Relaxed crystal structures

Pd2Cu3 (R-3m), relaxed in r2SCAN:
{"group": "R-3m", "cell": {"a": 2.68, "c": 31.399}, "sites": [["Pd", "6c", 0, 0, 0.4011], ["Cu", "3a", 0, 0, 0], ["Cu", "6c", 0, 0, 0.1978]]}

Pd2Ag3 (R-3m), relaxed in r2SCAN:
{"group": "R-3m", "cell": {"a": 2.843, "c": 34.68}, "sites": [["Pd", "6c", 0, 0, 0.3995], ["Ag", "3a", 0, 0, 0], ["Ag", "6c", 0, 0, 0.2011]]}
